Relaxed point defects in InGeS3 (P-31m)

Each is one defect in a periodic cell, named by the atoms that it adds and removes. Nearby atoms may have rearranged, and its site needn't be the most stable one. Unless it was free, the lattice is the bulk crystal's, which may come from another functional.

Cd in place of one In atom (CdGe12In11S36, charge -1), relaxed in r2SCAN+rVV10:
60
Lattice="9.4465 5.4539 0 0 10.9078 0 0 0 13.0974" pbc="T T T"
In 6.296 3.635 0
In 3.151 9.088 -0.001
Cd 9.44 9.088 0.006
Ge 3.163 5.429 1.167
Ge 9.427 5.447 1.17
Ge 6.31 10.926 1.168
S 2.115 3.567 1.738
S 5.33 5.449 1.682
S 2.07 7.301 1.696
S 5.221 9.04 1.688
S 2.149 10.88 1.697
S 8.438 10.928 1.747
S 5.182 12.778 1.685
S 8.375 14.446 1.664
S 8.326 7.265 1.758
S 0.988 5.473 4.846
S 1.09 9.044 4.845
S 4.136 10.93 4.848
S 1.081 1.882 4.863
S 4.246 3.589 4.852
S 7.281 5.469 4.855
S 4.233 7.333 4.858
S 7.393 9.043 4.851
S 7.378 12.793 4.873
Ge 3.149 5.452 5.378
Ge 9.444 5.453 5.378
Ge 6.298 10.907 5.379
In 0 3.639 6.547
In 0.008 7.266 6.547
In 6.299 7.267 6.548
In 3.145 9.089 6.542
In 3.15 12.725 6.547
In 6.292 3.641 6.554
Ge 0.001 0 7.717
Ge 3.148 5.456 7.716
Ge 6.298 10.907 7.718
S 2.068 3.572 8.233
S 2.058 7.322 8.244
S 8.352 7.318 8.245
S 5.212 9.025 8.225
S 2.165 10.884 8.24
S 8.46 10.887 8.245
S 5.202 12.769 8.248
S 8.368 14.477 8.231
S 5.309 5.437 8.253
S 1.016 5.517 11.337
S 7.348 9.04 11.339
S 1.105 1.844 11.365
S 4.245 3.609 11.393
S 7.303 5.466 11.399
S 4.261 7.341 11.425
S 1.094 9.023 11.41
S 4.119 10.944 11.414
S 7.368 12.776 11.409
Ge 3.14 5.473 11.925
Ge 0.024 10.906 11.927
Ge 6.289 10.884 11.926
In 3.107 1.846 13.095
In 0.006 7.205 13.091
In 6.353 7.301 13.094

Cd in place of one In atom (CdGe12In11S36, charge +1), loosely relaxed in r2SCAN+rVV10:
60
Lattice="9.4465 5.4539 0 0 10.9078 0 0 0 13.0974" pbc="T T T"
Cd 0.574 3.295 0.018
In 6.325 3.749 0.054
In 6.37 7.259 0.298
S 8.196 10.483 0.855
Ge 0.016 10.818 1.126
Ge 3.175 5.456 1.219
Ge 5.92 10.993 1.182
S 1.903 7.247 1.634
S 2.192 10.833 1.623
S 8.416 14.324 1.569
S 5.328 5.456 1.832
S 8.474 7.214 1.807
S 5.063 9.051 1.758
S 2.265 3.547 1.871
S 5.155 12.879 1.885
S 0.968 5.477 4.837
S 1.076 9.051 4.833
S 7.382 9.054 4.832
S 4.121 10.933 4.85
S 1.072 1.887 4.865
S 4.242 3.601 4.872
S 7.266 5.477 4.856
S 4.218 7.339 4.863
S 7.371 12.789 4.856
Ge 3.129 5.459 5.384
Ge 9.43 5.46 5.373
Ge 6.283 10.911 5.382
In 3.139 1.821 6.547
In 3.131 9.093 6.537
In 9.431 9.098 6.548
In 9.436 12.728 6.544
In 6.288 3.649 6.561
In 6.289 7.277 6.552
Ge 3.133 5.463 7.722
Ge 9.432 5.467 7.71
Ge 6.286 10.918 7.717
S 2.057 3.574 8.23
S 2.041 7.33 8.241
S 5.212 9.033 8.244
S 2.151 10.884 8.224
S 5.189 12.78 8.248
S 8.356 14.488 8.235
S 5.293 5.446 8.261
S 8.339 7.33 8.259
S 8.446 10.889 8.264
S 1.194 1.741 11.226
S 4.014 10.922 11.22
S 1.131 5.409 11.294
S 1.091 9.028 11.257
S 7.279 12.914 11.335
S 4.307 3.59 11.469
S 7.271 5.644 11.461
S 4.388 7.366 11.52
Ge 0.015 10.893 11.872
Ge 6.034 11.199 11.917
Ge 3.231 5.482 11.965
S 7.604 9.482 12.209
In 0.049 7.222 12.784
In 3.067 9.011 13.041
In 3.186 12.704 13.095

Cd in place of one In atom (CdGe12In11S36, atomic moments summing to 0.7 μB), relaxed in r2SCAN+rVV10:
60
Lattice="9.4465 5.4539 0 0 10.9078 0 0 0 13.0974" pbc="T T T"
Cd 0.003 3.641 0.006
In 6.344 7.291 0
In 3.15 9.088 0.001
Ge 3.162 5.431 1.176
Ge 9.429 5.451 1.184
Ge 6.319 10.923 1.183
S 2.122 3.564 1.735
S 5.331 5.445 1.677
S 2.074 7.3 1.696
S 5.231 9.04 1.683
S 2.153 10.878 1.691
S 8.449 10.927 1.742
S 5.187 12.771 1.676
S 8.378 14.452 1.662
S 8.333 7.271 1.752
S 4.245 3.592 4.848
S 0.986 5.473 4.843
S 1.09 9.047 4.847
S 4.135 10.931 4.849
S 1.081 1.883 4.861
S 7.279 5.472 4.853
S 4.231 7.332 4.856
S 7.393 9.044 4.85
S 7.378 12.795 4.873
Ge 3.148 5.451 5.375
Ge 9.444 5.455 5.374
Ge 6.298 10.908 5.377
In 3.15 1.818 6.548
In 0.002 3.643 6.547
In 0.007 7.263 6.548
In 6.295 7.265 6.548
In 3.148 9.089 6.543
In 6.292 3.644 6.553
Ge 3.15 5.453 7.722
Ge 0.004 10.909 7.719
Ge 6.298 10.906 7.721
S 2.068 3.571 8.238
S 2.058 7.317 8.248
S 8.353 7.317 8.244
S 5.212 9.023 8.228
S 2.168 10.884 8.24
S 8.461 10.885 8.247
S 5.203 12.768 8.249
S 8.369 14.478 8.231
S 5.311 5.436 8.256
S 1.002 5.515 11.346
S 7.344 9.041 11.349
S 1.1 1.848 11.366
S 4.238 3.608 11.394
S 7.3 5.47 11.405
S 4.252 7.339 11.427
S 1.086 9.028 11.412
S 4.117 10.938 11.424
S 7.363 12.778 11.41
Ge 3.134 5.469 11.91
Ge 0.023 10.911 11.912
Ge 6.289 10.886 11.911
In 3.105 1.838 13.092
In 6.297 3.64 13.094
In 0.002 7.209 13.093

One In vacancy (Ge12In11S36, net moment 0.9 μB), relaxed in r2SCAN+rVV10:
59
Lattice="-9.4465 -5.4539 0 9.4465 -5.4539 0 -18.8929 0 13.0973" pbc="T T T"
In -3.043 -1.88 0.059
In -2.886 -9.171 0.29
S -0.946 -6.078 0.872
Ge -9.34 -5.615 1.18
Ge 3.225 -5.565 1.196
Ge -3.247 -5.464 1.163
S -0.9 -2.145 1.532
S -7.153 -5.54 1.616
S 2.101 -3.69 1.593
S -4.194 -7.363 1.752
S 2.181 -7.363 1.81
S 5.39 -5.537 1.764
S -4.146 -3.594 1.813
S -0.954 -9.355 1.97
S -5.157 -9.077 4.843
S -2.011 -7.358 4.847
S -8.331 -7.347 4.825
S -5.254 -5.482 4.85
S 1.039 -5.488 4.845
S -11.578 -5.505 4.893
S -8.315 -3.613 4.859
S -2.008 -3.619 4.858
S -5.15 -1.91 4.874
Ge -15.688 -5.492 5.371
Ge -9.405 -5.481 5.379
Ge -3.093 -5.488 5.375
In -9.39 -9.116 6.532
In -6.25 -7.305 6.508
In -6.251 -3.664 6.545
In -9.391 -1.851 6.545
In -12.544 -7.298 6.581
In -12.546 -3.673 6.557
Ge -15.701 -5.478 7.71
Ge -9.387 -5.485 7.718
Ge -3.093 -5.487 7.714
S -13.624 -9.072 8.239
S -16.774 -7.356 8.231
S -10.463 -7.359 8.246
S -19.825 -5.489 8.242
S -7.219 -5.494 8.215
S -16.767 -3.584 8.196
S -10.473 -3.612 8.244
S -13.615 -1.907 8.231
S -13.548 -5.475 8.264
S -17.567 -5.405 11.119
S -17.724 -9.116 11.279
S -24.151 -5.522 11.276
S -20.912 -3.596 11.337
S -17.701 -1.901 11.325
S -14.524 -7.399 11.474
S -11.499 -5.43 11.496
S -14.337 -3.604 11.557
Ge -15.552 -5.467 11.909
Ge -9.313 -5.466 11.893
Ge -22.083 -5.366 11.926
S -20.4 -7.051 12.217
In -18.692 -3.824 12.799
In -15.639 -1.881 13.03
In -15.943 -8.976 13.093
